Relaxed structures from a DFT study of one Mn atom on free-standing graphene with a six-atom hole (one ring) whose 6 rim atoms each carry one F

They can include metastable forms and reference structures, such as a clean host or a free molecule. Learned potentials proposed many of the starting structures, and made any amorphous part.

A slab (C66F6Mn, net moment 3 μB), relaxed in r2SCAN+rVV10:
73
Lattice="14.7285 0 0 -7.3642 12.7552 0 0 0 14" pbc="T T F"
F 1.499 0.868 5.494
F 13.225 0.868 5.492
F 7.362 11.021 5.494
C 2.547 1.473 6.079
C 12.176 1.473 6.074
C -0.002 7.091 6.12
C -1.23 7.795 6.12
C 1.225 7.795 6.118
C -1.225 9.21 6.121
C 1.221 9.21 6.118
C 7.361 9.81 6.08
C -0.002 9.921 6.118
C -1.23 4.973 6.2
C 1.227 4.972 6.201
C -2.463 5.672 6.241
C -0.002 5.675 6.163
C 2.458 5.672 6.241
C -2.459 7.085 6.185
C 2.455 7.085 6.182
C -3.685 7.79 6.244
C 3.68 7.788 6.24
C -3.675 9.204 6.204
C 3.671 9.204 6.199
C -2.453 9.918 6.164
C 2.447 9.918 6.16
C -2.446 11.333 6.202
C -0.002 11.341 6.182
C 2.442 11.333 6.196
C -1.226 12.05 6.241
C 1.219 12.051 6.238
C 3.693 0.719 6.31
C 11.03 0.718 6.301
C 2.469 2.843 6.308
C 12.256 2.842 6.304
C -1.235 3.558 6.316
C 1.23 3.56 6.32
C 6.136 9.193 6.308
C 8.587 9.195 6.312
C -4.902 9.909 6.323
C 4.895 9.908 6.319
C -3.67 12.044 6.322
C 3.665 12.044 6.313
C 6.14 0.707 6.398
C 8.585 0.707 6.395
C 4.917 1.424 6.436
C 9.805 1.423 6.43
C 11.033 3.55 6.433
C 3.689 3.55 6.436
C 3.681 4.966 6.4
C 11.043 4.965 6.398
C 4.903 7.083 6.4
C 9.821 7.083 6.402
C 6.133 7.783 6.437
C 8.588 7.783 6.439
C 7.361 1.416 6.457
C 4.913 2.838 6.477
C 7.361 2.835 6.523
C 9.811 2.838 6.473
C -0.002 2.964 6.52
C 6.138 3.546 6.524
C 8.584 3.546 6.522
C 6.135 4.96 6.526
C 8.588 4.96 6.525
C 4.905 5.67 6.461
C 7.361 5.664 6.525
C 9.817 5.671 6.46
C 7.361 7.079 6.478
C -4.8 11.273 6.523
C 4.795 11.273 6.517
F -0.003 1.716 7.144
F -5.881 11.898 7.143
F 5.875 11.898 7.141
Mn 14.723 0.001 8.508

A slab (C66F6Mn, net moment 3 μB), relaxed in r2SCAN+rVV10:
73
Lattice="14.7285 0 0 -7.3642 12.7552 0 0 0 14" pbc="T T F"
F 1.488 0.88 5.574
F 13.167 0.903 5.552
F 7.347 11.026 5.57
C 2.539 1.474 6.141
C 7.357 9.818 6.136
C -0.004 7.095 6.226
C -1.23 7.798 6.216
C 1.223 7.797 6.218
C -1.228 9.212 6.205
C 1.218 9.21 6.224
C -2.455 9.921 6.231
C -0.005 9.921 6.215
C 1.225 4.975 6.307
C -0.002 5.679 6.288
C 2.457 5.674 6.325
C -2.461 7.09 6.275
C 2.454 7.086 6.272
C -3.687 7.792 6.304
C 3.679 7.789 6.323
C -3.679 9.212 6.26
C 3.667 9.206 6.302
C 2.445 9.917 6.284
C -2.454 11.335 6.26
C -0.007 11.341 6.274
C -1.228 12.051 6.304
C 3.69 0.719 6.358
C 6.137 0.708 6.446
C 2.469 2.843 6.381
C 1.228 3.561 6.427
C -1.228 4.979 6.361
C -2.462 5.677 6.364
C 9.819 7.086 6.445
C 6.136 9.195 6.375
C 8.586 9.199 6.354
C -4.902 9.918 6.372
C 4.894 9.91 6.421
C 2.438 11.329 6.357
C -3.676 12.041 6.373
C 1.216 12.049 6.362
C 8.581 0.705 6.494
C 4.912 1.424 6.474
C 7.359 1.416 6.513
C 12.26 1.425 6.464
C 4.913 2.838 6.512
C 3.69 3.549 6.489
C -1.231 3.571 6.529
C 3.681 4.967 6.461
C 11.044 4.971 6.494
C 4.906 5.671 6.507
C 9.817 5.673 6.511
C 4.902 7.083 6.458
C 7.362 7.081 6.508
C 6.136 7.784 6.484
C 8.586 7.788 6.47
C 3.656 12.035 6.525
C 11.023 0.704 6.552
C 9.809 1.417 6.566
C 7.362 2.837 6.564
C 9.812 2.838 6.577
C 12.265 2.857 6.554
C 6.141 3.546 6.554
C 8.589 3.544 6.576
C 11.041 3.551 6.567
C 6.136 4.96 6.557
C 8.588 4.961 6.563
C 7.363 5.663 6.551
C -4.824 11.288 6.605
C 0.012 2.962 6.688
C 4.805 11.263 6.682
F -5.864 11.888 7.196
F 0.038 1.719 7.268
F 5.894 11.861 7.263
Mn 12.875 1.067 8.448

A slab (C66F6Mn, net moment 3 μB), relaxed in r2SCAN+rVV10:
73
Lattice="14.7285 0 0 -7.3642 12.7552 0 0 0 14" pbc="T T F"
F 1.464 0.873 5.596
F 13.261 0.873 5.598
F 7.363 11.032 5.559
C 2.535 1.462 6.133
C 12.191 1.462 6.135
C 7.363 9.822 6.12
C -2.462 7.085 6.231
C -0.001 7.095 6.217
C 2.459 7.085 6.23
C -1.227 7.797 6.186
C 1.225 7.797 6.185
C -3.676 9.209 6.24
C -1.224 9.209 6.169
C 1.222 9.209 6.168
C 3.673 9.208 6.238
C -2.453 9.917 6.202
C -0.001 9.919 6.162
C 2.45 9.917 6.201
C -2.45 11.331 6.232
C -0.001 11.34 6.206
C 2.448 11.331 6.231
C 3.686 0.714 6.341
C 11.04 0.714 6.342
C 2.472 2.84 6.345
C 12.254 2.84 6.347
C -1.242 4.962 6.304
C 1.24 4.962 6.303
C -2.472 5.673 6.288
C -0.001 5.678 6.308
C 2.47 5.673 6.287
C -3.685 7.789 6.271
C 3.682 7.789 6.27
C 6.137 9.198 6.342
C 8.588 9.198 6.343
C -1.225 12.048 6.257
C 1.222 12.048 6.256
C 6.139 0.705 6.395
C 8.587 0.705 6.394
C 4.914 1.421 6.436
C 7.363 1.414 6.442
C 9.812 1.421 6.437
C 3.697 3.548 6.433
C 11.029 3.548 6.434
C -1.245 3.55 6.425
C 1.243 3.55 6.425
C 3.69 4.965 6.404
C 11.036 4.965 6.405
C 4.907 7.083 6.408
C 9.819 7.083 6.408
C 6.138 7.787 6.444
C 8.587 7.787 6.445
C -4.897 9.912 6.365
C 4.894 9.912 6.363
C -3.673 12.035 6.361
C 3.671 12.035 6.36
C 4.916 2.836 6.461
C 7.363 2.835 6.495
C 9.81 2.835 6.462
C 6.142 3.545 6.495
C 8.584 3.545 6.495
C 6.14 4.959 6.5
C 8.586 4.959 6.5
C 4.913 5.672 6.452
C 7.363 5.664 6.5
C 9.813 5.672 6.452
C 7.363 7.081 6.471
C -4.818 11.282 6.604
C 4.816 11.282 6.604
C -0.001 2.965 6.819
F -5.851 11.876 7.203
F 5.848 11.875 7.204
F -0.001 1.719 7.33
Mn 0.01 4.507 8.441

A slab (C66F6Mn, net moment 2 μB), relaxed in r2SCAN+rVV10:
73
Lattice="14.7285 0 0 -7.3642 12.7552 0 0 0 14" pbc="T T F"
F 1.442 0.832 6.077
F 13.287 0.832 6.073
F 7.364 11.09 6.077
C -0.001 7.09 6.329
C -1.231 7.794 6.33
C 1.228 7.794 6.326
C -1.226 9.211 6.334
C 1.223 9.21 6.329
C -0.002 9.924 6.329
C -0.001 5.679 6.422
C -2.459 7.084 6.421
C 2.457 7.084 6.415
C -2.448 9.916 6.432
C 2.444 9.916 6.421
C -0.001 11.341 6.421
C -1.233 4.982 6.5
C 1.233 4.982 6.5
C -2.465 5.674 6.51
C 2.462 5.674 6.508
C -3.684 7.787 6.516
C 3.681 7.785 6.508
C -3.668 9.196 6.511
C 3.666 9.196 6.5
C -2.435 11.333 6.51
C 2.432 11.331 6.499
C -1.222 12.052 6.515
C 1.218 12.052 6.51
C 2.563 1.481 6.635
C 12.163 1.481 6.622
C 7.362 9.795 6.636
C 6.144 0.708 6.703
C 8.584 0.708 6.698
C 12.263 2.855 6.749
C -1.239 3.582 6.74
C 1.236 3.584 6.745
C 3.684 4.968 6.701
C 11.042 4.967 6.698
C 4.903 7.08 6.701
C 9.823 7.08 6.703
C 4.878 9.891 6.745
C 3.642 12.036 6.74
C 3.704 0.708 6.764
C 11.022 0.707 6.75
C 4.929 1.424 6.801
C 7.363 1.419 6.751
C 9.797 1.422 6.792
C 4.917 2.84 6.825
C 7.363 2.835 6.826
C 9.809 2.84 6.818
C 2.465 2.857 6.758
C 6.14 3.547 6.833
C 8.586 3.546 6.829
C 3.695 3.56 6.799
C 11.031 3.559 6.792
C 6.136 4.96 6.828
C 8.59 4.96 6.826
C 4.909 5.669 6.753
C 7.363 5.664 6.833
C 9.816 5.669 6.751
C 7.363 7.076 6.825
C 6.128 7.775 6.799
C 8.595 7.774 6.801
C 6.123 9.191 6.758
C 8.603 9.192 6.764
C -4.883 9.892 6.756
C -3.645 12.037 6.755
C -0.001 3.039 7.016
C -4.733 11.236 7.029
C 4.73 11.235 7.015
Mn 0.001 -0.001 7.33
F -0.002 1.93 7.913
F -5.694 11.79 7.926
F 5.691 11.791 7.911

A slab (C66F6Mn, net moment 3 μB), relaxed in r2SCAN+rVV10:
73
Lattice="14.7285 0 0 -7.3642 12.7552 0 0 0 14" pbc="T T F"
F 14.388 0.206 5.184
Mn 13.76 0.568 6.847
F 1.534 0.914 7.129
F 7.346 10.993 7.137
C 2.546 1.509 7.795
C 7.34 9.818 7.801
C 12.234 1.452 7.92
C 3.68 0.746 8.05
C -1.248 4.992 8.039
C 1.207 4.999 8.017
C -0.022 5.699 8.002
C -2.478 7.11 8.012
C -0.021 7.118 7.973
C 2.436 7.111 8.029
C -3.703 7.815 8.043
C -1.247 7.822 7.964
C 1.204 7.822 7.977
C -3.695 9.234 7.983
C -1.243 9.235 7.962
C 1.201 9.236 7.986
C 3.65 9.232 8.037
C 8.569 9.217 8.046
C -2.472 9.945 7.97
C -0.021 9.945 7.978
C 2.43 9.946 8.026
C -2.467 11.359 7.992
C -0.02 11.368 8.034
C 11.031 0.762 8.144
C 12.231 2.842 8.129
C 2.452 2.871 8.058
C -1.258 3.579 8.137
C 1.209 3.586 8.087
C -2.482 5.697 8.074
C 2.44 5.7 8.068
C 3.66 7.814 8.077
C 6.116 9.218 8.069
C -4.92 9.941 8.054
C 4.874 9.937 8.108
C 2.429 11.36 8.067
C -3.692 12.067 8.059
C -1.242 12.076 8.06
C 1.202 12.077 8.101
C 6.122 0.731 8.206
C 8.568 0.733 8.235
C 4.897 1.45 8.216
C 3.671 3.573 8.221
C 3.661 4.993 8.21
C 11.026 4.989 8.213
C 4.883 7.109 8.216
C 9.804 7.109 8.19
C 6.118 7.81 8.226
C 8.57 7.811 8.207
C -4.849 11.317 8.249
C 3.648 12.075 8.162
C 7.344 1.44 8.279
C 9.797 1.448 8.266
C 4.894 2.863 8.266
C 7.344 2.862 8.337
C 9.795 2.862 8.295
C -0.016 2.965 8.293
C 6.122 3.572 8.329
C 8.568 3.571 8.335
C 11.021 3.568 8.252
C 6.118 4.986 8.332
C 8.57 4.985 8.328
C 4.886 5.697 8.274
C 7.344 5.689 8.324
C 9.802 5.697 8.262
C 7.344 7.106 8.262
C 4.801 11.308 8.316
F 0.026 1.702 8.798
F -5.918 11.934 8.771
F 5.917 11.904 8.816
